Relaxed structures from a DFT study of the (32-52) twin boundary in WC-type MoP

They can include metastable forms and reference structures, such as a clean host or a free molecule. Learned potentials proposed many of the starting structures, and made any amorphous part.

One form of the boundary (40 Mo and 40 P atoms), relaxed in r2SCAN:
80
Lattice="4.5373 0 0 0.1525 10.6643 0 0 0 24.2884" pbc="T T T"
P 0.919 4.555 0.113
Mo 0.959 6.982 0.523
P 1.976 0.202 0.71
Mo 2.026 2.63 1.121
P 3.233 6.493 1.286
Mo 3.236 8.904 1.707
P 4.28 2.138 1.892
Mo 4.334 4.571 2.315
P 0.97 8.448 2.479
Mo 0.819 0.182 2.884
P 2.079 4.081 3.171
Mo 2.164 6.521 3.452
P 3.218 10.334 3.699
Mo 3.054 2.059 3.999
P 4.426 6.098 4.226
Mo 4.384 8.441 4.641
P 0.796 1.63 4.87
Mo 3.555 4.328 5.413
P 2.069 7.999 5.529
Mo 2.212 10.427 5.862
P 1.4 5.025 6.255
Mo 1.5 2.643 6.844
P 4.64 9.541 6.794
Mo 0.484 7.085 7.312
P 3.763 3.128 7.521
Mo 3.727 0.754 8.012
P 2.758 7.519 8.076
Mo 2.638 5.098 8.464
P 1.475 1.19 8.712
Mo 1.59 9.449 9.017
P 0.388 5.58 9.262
Mo 0.353 3.173 9.69
P 3.854 9.942 9.879
Mo 3.845 7.527 10.259
P 2.623 3.672 10.463
Mo 2.598 1.24 10.878
P 1.588 8.033 11.054
Mo 1.507 5.612 11.467
P 0.337 1.729 11.67
Mo 0.441 9.964 12.057
P 3.77 6.109 12.257
Mo 3.73 3.682 12.667
P 2.714 10.463 12.854
Mo 2.664 8.034 13.265
P 1.457 4.172 13.431
Mo 1.454 1.76 13.851
P 0.41 8.526 14.036
Mo 0.356 6.093 14.459
P 3.72 2.216 14.623
Mo 3.871 10.482 15.028
P 2.611 6.583 15.316
Mo 2.526 4.143 15.596
P 1.472 0.33 15.843
Mo 1.636 8.606 16.144
P 0.264 4.566 16.37
Mo 0.306 2.223 16.785
P 3.894 9.034 17.014
Mo 1.135 6.336 17.557
P 2.621 2.665 17.673
Mo 2.477 0.237 18.006
P 3.29 5.639 18.4
P 0.049 1.123 18.939
Mo 3.19 8.021 18.988
Mo 4.206 3.58 19.456
P 0.927 7.536 19.665
P 1.932 3.145 20.22
Mo 0.963 9.91 20.156
Mo 2.052 5.566 20.608
P 3.215 9.475 20.856
Mo 3.099 1.215 21.162
P 4.302 5.085 21.406
Mo 4.337 7.491 21.835
P 0.835 0.722 22.024
Mo 0.845 3.137 22.403
P 2.067 6.993 22.607
Mo 2.092 9.425 23.023
P 3.102 2.632 23.198
Mo 3.182 5.052 23.611
P 4.353 8.935 23.814
Mo 4.248 0.7 24.201

One form of the boundary (40 Mo and 40 P atoms), relaxed in r2SCAN:
80
Lattice="4.5373 0 0 0.1525 10.6643 0 0 0 24.4176" pbc="T T T"
Mo 0.962 6.153 0.196
P 2.174 10.005 0.415
Mo 2.081 1.774 0.833
P 3.235 5.661 0.998
Mo 3.278 8.076 1.413
P 4.35 1.271 1.626
Mo 4.355 3.695 1.994
P 1.009 7.595 2.196
Mo 1.071 10.005 2.633
P 2.084 3.232 2.802
Mo 2.139 5.663 3.18
P 3.35 9.504 3.445
Mo 3.192 1.274 3.772
P 4.407 5.158 3.915
Mo 4.377 7.496 4.324
P 0.983 0.75 4.637
Mo 0.891 3.208 4.964
P 2.074 7.144 5.251
Mo 2.41 9.563 5.713
P 3.147 2.728 5.768
Mo 3.241 5.171 6.035
P 0.19 10.145 6.677
P 0.908 4.676 7
Mo 0.327 7.798 7.083
Mo 3.776 1.55 7.701
P 2.588 8.358 7.88
P 1.513 2.082 8.366
Mo 2.534 6 8.359
Mo 1.552 10.32 8.829
P 0.269 6.454 9.12
Mo 0.393 4.01 9.367
P 3.671 0.105 9.654
Mo 3.746 8.388 10.086
P 2.64 4.494 10.22
Mo 2.591 2.065 10.594
P 1.481 8.889 10.843
Mo 1.469 6.464 11.266
P 0.337 2.566 11.407
Mo 0.246 0.158 11.845
P 3.738 6.939 12.052
Mo 3.728 4.511 12.405
P 2.516 0.659 12.623
Mo 2.609 8.891 13.042
P 1.455 5.004 13.207
Mo 1.412 2.589 13.622
P 0.339 9.393 13.835
Mo 0.335 6.969 14.203
P 3.681 3.069 14.405
Mo 3.619 0.659 14.842
P 2.606 7.432 15.011
Mo 2.55 5.001 15.389
P 1.34 1.16 15.654
Mo 1.498 9.391 15.981
P 0.283 5.507 16.123
Mo 0.313 3.168 16.533
P 3.707 9.915 16.846
Mo 3.799 7.456 17.173
P 2.616 3.521 17.46
Mo 2.28 1.101 17.922
P 1.543 7.936 17.977
Mo 1.449 5.493 18.244
P 4.5 0.519 18.886
P 3.781 5.988 19.209
Mo 4.363 2.866 19.292
Mo 0.914 9.114 19.91
P 2.101 2.306 20.088
Mo 2.156 4.665 20.568
P 3.176 8.583 20.575
Mo 3.138 0.344 21.037
P 4.421 4.21 21.329
Mo 4.297 6.654 21.575
P 1.019 10.559 21.862
Mo 0.944 2.276 22.295
P 2.05 6.17 22.429
Mo 2.099 8.599 22.803
P 3.209 1.775 23.052
Mo 3.221 4.2 23.475
P 4.353 8.098 23.616
Mo 4.444 10.506 24.054
P 0.952 3.725 24.261

One form of the boundary (40 Mo and 40 P atoms), relaxed in r2SCAN:
80
Lattice="4.5373 0 0 0.1525 10.6643 0 0 0 24.2974" pbc="T T T"
P 3.5 2.622 0.168
Mo 3.556 5.038 0.558
P 0.204 8.934 0.742
Mo 0.097 0.697 1.163
P 1.29 4.53 1.363
Mo 1.32 6.965 1.733
P 2.368 0.206 1.931
Mo 2.393 2.611 2.385
P 3.592 6.497 2.5
Mo 3.63 8.911 2.917
P 0.091 2.131 3.193
Mo 0.141 4.549 3.541
P 1.374 8.423 3.688
Mo 1.223 0.151 4.102
P 2.409 4.05 4.449
Mo 2.505 6.497 4.63
P 3.656 10.31 4.92
Mo 3.495 2.075 5.379
P 0.201 6.076 5.425
Mo 0.321 8.435 5.9
P 1.28 1.427 6.085
Mo 3.4 4.586 6.735
P 2.684 7.77 6.768
Mo 2.545 10.25 7.062
P 1.127 5.072 7.522
Mo 1.098 2.694 8.004
P 0.267 9.575 8.04
Mo 4.449 7.039 8.545
P 3.389 3.123 8.73
Mo 3.44 0.756 9.222
P 2.255 7.513 9.328
Mo 2.267 5.102 9.708
P 1.168 1.246 9.925
Mo 1.236 9.491 10.293
P 4.544 5.582 10.522
Mo 4.515 3.18 10.924
P 3.496 9.957 11.118
Mo 3.441 7.54 11.508
P 2.253 3.682 11.699
Mo 2.221 1.249 12.109
P 1.19 8.043 12.316
Mo 1.134 5.626 12.707
P 4.486 1.731 12.89
Mo 4.593 9.968 13.312
P 3.4 6.134 13.511
Mo 3.37 3.699 13.882
P 2.322 10.458 14.08
Mo 2.296 8.054 14.534
P 1.098 4.168 14.649
Mo 1.06 1.753 15.065
P 4.599 8.534 15.342
Mo 4.549 6.115 15.69
P 3.316 2.241 15.837
Mo 3.467 10.513 16.251
P 2.281 6.614 16.598
Mo 2.185 4.168 16.778
P 1.034 0.354 17.068
Mo 1.195 8.589 17.528
P 4.489 4.588 17.574
Mo 4.369 2.229 18.049
P 3.409 9.237 18.234
P 2.006 2.894 18.917
Mo 1.29 6.078 18.884
Mo 2.145 0.414 19.211
P 3.563 5.592 19.67
P 4.423 1.089 20.188
Mo 3.592 7.97 20.153
Mo 0.241 3.625 20.694
P 1.301 7.541 20.879
Mo 1.249 9.908 21.371
P 2.435 3.151 21.477
Mo 2.423 5.562 21.857
P 3.522 9.418 22.073
Mo 3.453 1.174 22.442
P 0.146 5.082 22.671
Mo 0.175 7.484 23.073
P 1.193 0.708 23.267
Mo 1.249 3.125 23.657
P 2.437 6.982 23.848
Mo 2.469 9.416 24.258

One form of the boundary (80 Mo and 80 P atoms), relaxed in r2SCAN:
160
Lattice="9.0747 0 0 -4.3848 10.6643 0 0 0 24.3262" pbc="T T T"
P 3.155 2.654 0.079
P 7.705 2.651 0.077
Mo -1.31 5.071 0.473
Mo 3.228 5.067 0.497
P -0.114 8.949 0.695
P 4.41 8.95 0.691
Mo -0.237 0.717 1.078
Mo 4.307 0.716 1.09
P 0.958 4.58 1.274
P 5.506 4.571 1.282
Mo 1.016 7.002 1.701
Mo 5.545 6.992 1.676
P 2.029 0.227 1.888
P 6.573 0.217 1.882
Mo 6.609 2.646 2.288
Mo 2.064 2.661 2.273
P -1.241 6.505 2.454
P 3.278 6.507 2.477
Mo -1.229 8.929 2.86
Mo 3.293 8.92 2.871
P 4.315 2.191 3.033
P -0.207 2.152 3.061
Mo -0.144 4.6 3.495
Mo 4.392 4.602 3.493
P -3.473 8.462 3.592
P 1.037 8.456 3.695
Mo 5.372 0.212 4.015
Mo 0.834 0.182 4.052
P 2.117 4.131 4.348
P 6.684 4.117 4.341
Mo -2.295 6.531 4.612
Mo 2.251 6.568 4.656
P -1.261 10.345 4.825
P 3.14 10.241 4.955
Mo 3.016 2.078 5.099
Mo 7.582 2.054 5.128
P 4.472 6.162 5.421
P -0.018 6.168 5.464
Mo 4.569 8.483 5.725
Mo -0.084 8.499 5.842
P 5.207 2.026 5.926
P 0.78 1.682 6.025
Mo -0.912 4.357 6.586
Mo 3.665 4.367 6.639
P -2.347 8.01 6.683
Mo -2.257 10.478 6.975
P 7.044 0.703 7.127
Mo 2.447 8.969 7.26
P 6.018 5.033 7.421
P 1.46 5.074 7.398
Mo 1.489 2.649 8.012
Mo 6.001 2.638 8.041
P 0.159 9.488 8.001
P 4.849 9.501 8.015
Mo 4.985 7.05 8.423
Mo 0.403 7.08 8.52
P -0.764 3.148 8.704
P 3.729 3.096 8.717
Mo 3.687 0.731 9.184
Mo 8.218 0.742 9.197
P -1.839 7.51 9.247
P 2.665 7.521 9.199
Mo 2.62 5.09 9.628
Mo -1.927 5.089 9.652
P 1.43 1.196 9.888
P 5.932 1.154 9.946
Mo -3.012 9.446 10.222
Mo 1.517 9.402 10.233
P 4.897 5.573 10.424
P 0.368 5.568 10.452
Mo 0.315 3.155 10.877
Mo 4.854 3.159 10.873
P -0.749 9.932 11.073
P 3.778 9.899 11.078
Mo -0.752 7.51 11.444
Mo 3.797 7.502 11.415
P 2.584 3.665 11.65
P 7.121 3.655 11.647
Mo 2.541 1.221 12.067
Mo 7.078 1.219 12.079
P -3.015 8.013 12.24
P 1.534 8.011 12.243
Mo 6 5.593 12.636
Mo 1.462 5.597 12.66
P 0.28 1.714 12.854
P 4.804 1.715 12.858
Mo 4.927 9.947 13.241
Mo 0.383 9.948 13.253
P -0.816 6.093 13.445
P 3.732 6.084 13.437
Mo -0.855 3.672 13.839
Mo 3.674 3.662 13.864
P -1.883 10.448 14.045
P 2.661 10.438 14.052
Mo 2.626 8.004 14.436
Mo -1.919 8.018 14.452
P 1.412 4.157 14.64
P 5.931 4.159 14.617
Mo 1.397 1.745 15.034
Mo 5.918 1.735 15.023
P 0.375 8.473 15.196
P 4.897 8.512 15.224
Mo 0.298 6.062 15.656
Mo 4.834 6.064 15.658
P 8.163 2.203 15.755
P 3.653 2.208 15.858
Mo -0.682 10.452 16.178
Mo 3.856 10.482 16.215
P -1.994 6.547 16.504
P 2.573 6.533 16.511
Mo 2.439 4.096 16.819
Mo 6.985 4.134 16.775
P 5.951 0.319 16.988
P 1.55 0.423 17.118
Mo -2.892 8.61 17.291
Mo 1.673 8.586 17.262
P 0.218 4.502 17.584
P 4.708 4.497 17.627
Mo 0.121 2.182 17.888
Mo 4.773 2.165 18.005
P -0.517 8.638 18.089
P 3.91 8.982 18.188
Mo 5.601 6.307 18.749
P 7.037 2.655 18.846
Mo 1.025 6.297 18.802
Mo 6.947 0.187 19.138
P -2.354 9.961 19.29
Mo 2.243 1.695 19.423
P -1.328 5.631 19.584
P 3.23 5.591 19.561
P -0.159 1.163 20.178
P 4.531 1.177 20.164
Mo -1.311 8.026 20.204
Mo 3.201 8.015 20.175
Mo -0.296 3.614 20.586
Mo 4.287 3.584 20.683
P 5.453 7.517 20.867
P 0.961 7.568 20.88
Mo 1.003 9.933 21.347
P 2.025 3.143 21.362
P 6.528 3.154 21.41
Mo -3.528 9.923 21.36
Mo 2.07 5.574 21.792
Mo 6.617 5.576 21.815
P -1.242 9.51 22.109
P 3.26 9.469 22.051
Mo 7.702 1.218 22.385
Mo 3.173 1.262 22.397
P -0.207 5.092 22.587
P 4.322 5.097 22.616
Mo -0.165 7.505 23.036
Mo 4.375 7.509 23.04
P 5.439 0.732 23.236
P 0.912 0.766 23.241
Mo 0.893 3.163 23.578
Mo 5.441 3.154 23.607
P -2.431 7.01 23.81
P 2.105 6.999 23.813
Mo -2.388 9.445 24.242
Mo 2.149 9.443 24.23

The cleaved cell (40 Mo and 40 P atoms, net moment 0.2 μB), relaxed in r2SCAN:
80
Lattice="4.5373 0 0 0.1525 10.6643 0 0 0 37.2884" pbc="T T F"
P 0.32 7.034 6.571
Mo 2.654 7.774 7.295
Mo 3.894 4.903 7.491
P 4.01 9.817 7.614
P 1.637 5.289 7.827
Mo 1.709 9.903 8.376
Mo 1.562 2.871 8.518
P 3.831 3.137 9.103
Mo 0.441 7.04 9.064
Mo 3.775 0.765 9.561
P 2.66 7.68 9.667
Mo 2.718 5.101 10.154
P 1.506 1.223 10.273
Mo 1.628 9.5 10.88
P 0.442 5.595 10.968
Mo 0.431 3.174 11.315
P 3.908 9.976 11.561
Mo 3.878 7.561 11.957
P 2.706 3.669 12.125
Mo 2.633 1.247 12.515
P 1.611 8.007 12.799
Mo 1.56 5.605 13.158
P 0.373 1.744 13.317
Mo 0.481 9.984 13.752
P 3.827 6.119 13.941
Mo 3.788 3.692 14.339
P 2.756 10.476 14.528
Mo 2.711 8.043 14.973
P 1.512 4.169 15.11
Mo 1.496 1.76 15.516
P 0.46 8.536 15.736
Mo 0.41 6.1 16.138
P 3.764 2.222 16.295
Mo 3.912 10.492 16.715
P 2.662 6.588 17.005
Mo 2.576 4.15 17.272
P 1.512 0.342 17.517
Mo 1.684 8.613 17.843
P 0.316 4.571 18.046
Mo 0.351 2.228 18.461
P 3.941 9.061 18.705
Mo 1.206 6.329 19.242
P 2.669 2.679 19.35
Mo 2.522 0.256 19.681
P 3.362 5.651 20.087
P 0.102 1.122 20.619
Mo 3.267 8.029 20.678
Mo 4.277 3.59 21.129
P 1.004 7.54 21.348
Mo 1.04 9.911 21.837
P 2.004 3.148 21.89
Mo 2.121 5.568 22.286
P 3.293 9.477 22.549
Mo 3.18 1.221 22.833
P 4.371 5.09 23.086
Mo 4.408 7.493 23.521
P 0.916 0.722 23.705
Mo 0.922 3.14 24.074
P 2.136 6.995 24.29
Mo 2.165 9.425 24.714
P 3.181 2.638 24.859
Mo 3.256 5.054 25.286
P 4.422 8.938 25.518
Mo 4.317 0.697 25.878
P 0.99 4.567 26.081
Mo 1.03 6.996 26.49
P 2.051 0.191 26.694
Mo 2.094 2.618 27.061
P 3.293 6.502 27.254
Mo 3.29 8.907 27.673
P 4.365 2.141 27.829
Mo 4.389 4.557 28.252
P 1.021 8.391 28.542
Mo 0.936 0.214 28.867
P 2.116 4 29.093
Mo 2.139 6.428 29.334
P 3.331 10.325 29.715
Mo 3.26 2.082 29.915
P 4.367 6.299 30.162
P 0.955 1.987 30.718

The cleaved cell (40 Mo and 40 P atoms, net moment 1 μB), relaxed in r2SCAN:
80
Lattice="4.5373 0 0 0.1525 10.6643 0 0 0 37.2884" pbc="T T F"
P 3.121 7.313 6.597
Mo 0.825 7.25 7.252
P 2.248 0.733 7.948
Mo 3.556 5.037 7.881
Mo 2.813 9.08 8.378
P 1.295 5.196 8.464
Mo 1.447 2.744 8.949
P 0.538 9.521 8.952
P 3.704 3.209 9.601
Mo 0.384 7.099 9.682
Mo 3.69 0.782 10.068
P 2.66 7.586 10.353
Mo 2.592 5.159 10.68
P 1.414 1.279 10.844
Mo 1.542 9.52 11.259
P 0.324 5.593 11.565
Mo 0.282 3.199 11.853
P 3.813 10 12.048
Mo 3.765 7.593 12.536
P 2.566 3.711 12.665
Mo 2.534 1.286 13.038
P 1.504 8.09 13.294
Mo 1.454 5.662 13.713
P 0.264 1.779 13.845
Mo 0.373 10.022 14.254
P 3.716 6.148 14.504
Mo 3.674 3.721 14.866
P 2.644 10.516 15.043
Mo 2.6 8.086 15.491
P 1.4 4.205 15.649
Mo 1.385 1.798 16.045
P 0.349 8.579 16.252
Mo 0.306 6.143 16.678
P 3.652 2.26 16.825
Mo 3.801 10.528 17.232
P 2.561 6.629 17.54
Mo 2.465 4.187 17.811
P 1.402 0.378 18.043
Mo 1.572 8.651 18.363
P 0.204 4.609 18.583
Mo 0.24 2.265 18.99
P 3.829 9.094 19.224
Mo 1.093 6.373 19.77
P 2.556 2.713 19.879
Mo 2.411 0.289 20.208
P 3.248 5.687 20.61
P 4.528 1.159 21.145
Mo 3.149 8.066 21.199
Mo 4.161 3.626 21.66
P 0.887 7.58 21.874
P 1.886 3.186 22.419
Mo 0.926 9.95 22.363
Mo 2.005 5.607 22.812
P 3.179 9.516 23.071
Mo 3.062 1.258 23.36
P 4.255 5.128 23.614
Mo 4.291 7.534 24.044
P 0.799 0.76 24.234
Mo 0.805 3.18 24.601
P 2.022 7.032 24.814
Mo 2.057 9.464 25.238
P 3.065 2.673 25.398
Mo 3.138 5.095 25.815
P 4.319 8.977 26.041
Mo 4.211 0.738 26.411
P 0.872 4.6 26.617
Mo 0.912 7.033 27.01
P 1.939 0.236 27.201
Mo 1.991 2.663 27.613
P 3.174 6.554 27.779
Mo 3.195 8.951 28.202
P 4.283 2.191 28.397
Mo 4.23 4.608 28.768
P 0.919 8.442 29.055
Mo 0.817 0.208 29.298
P 1.897 4.035 29.7
Mo 2.005 6.478 29.848
P 3.19 10.447 30.239
Mo 3.06 2.098 30.346
P 4.233 6.304 30.692
